Relaxed crystal structures

Y4GaN3 (P63/mmc), relaxed in r2SCAN+rVV10:
{"group": "P6_3/mmc", "cell": {"a": 3.474, "c": 26.107}, "sites": [["Y", "4e", 0, 0, 0.1587], ["Y", "4f", "1/3", "2/3", 0.0527], ["Ga", "2c", "1/3", "2/3", 0.25], ["N", "2a", 0, 0, 0], ["N", "4f", "1/3", "2/3", 0.6098]]}

Sc4InN3 (P63/mmc), relaxed in r2SCAN+rVV10:
{"group": "P6_3/mmc", "cell": {"a": 3.216, "c": 25.137}, "sites": [["Sc", "4e", 0, 0, 0.1495], ["Sc", "4f", "1/3", "2/3", 0.0497], ["In", "2c", "1/3", "2/3", 0.25], ["N", "2a", 0, 0, 0], ["N", "4f", "1/3", "2/3", 0.605]]}

Sc4AlN3 (P63/mmc), relaxed in r2SCAN+rVV10:
{"group": "P6_3/mmc", "cell": {"a": 3.187, "c": 24.849}, "sites": [["Sc", "4e", 0, 0, 0.1525], ["Sc", "4f", "1/3", "2/3", 0.0508], ["Al", "2c", "1/3", "2/3", 0.25], ["N", "2a", 0, 0, 0], ["N", "4f", "1/3", "2/3", 0.6062]]}

Y4InN3 (P63/mmc), relaxed in r2SCAN+rVV10:
{"group": "P6_3/mmc", "cell": {"a": 3.484, "c": 26.957}, "sites": [["Y", "4e", 0, 0, 0.1526], ["Y", "4f", "1/3", "2/3", 0.0507], ["In", "2c", "1/3", "2/3", 0.25], ["N", "2a", 0, 0, 0], ["N", "4f", "1/3", "2/3", 0.6067]]}

Lu4AlN3 (P63/mmc), relaxed in r2SCAN+rVV10:
{"group": "P6_3/mmc", "cell": {"a": 3.348, "c": 25.793}, "sites": [["Lu", "4e", 0, 0, 0.1552], ["Lu", "4f", "1/3", "2/3", 0.0516], ["Al", "2c", "1/3", "2/3", 0.25], ["N", "2a", 0, 0, 0], ["N", "4f", "1/3", "2/3", 0.6073]]}
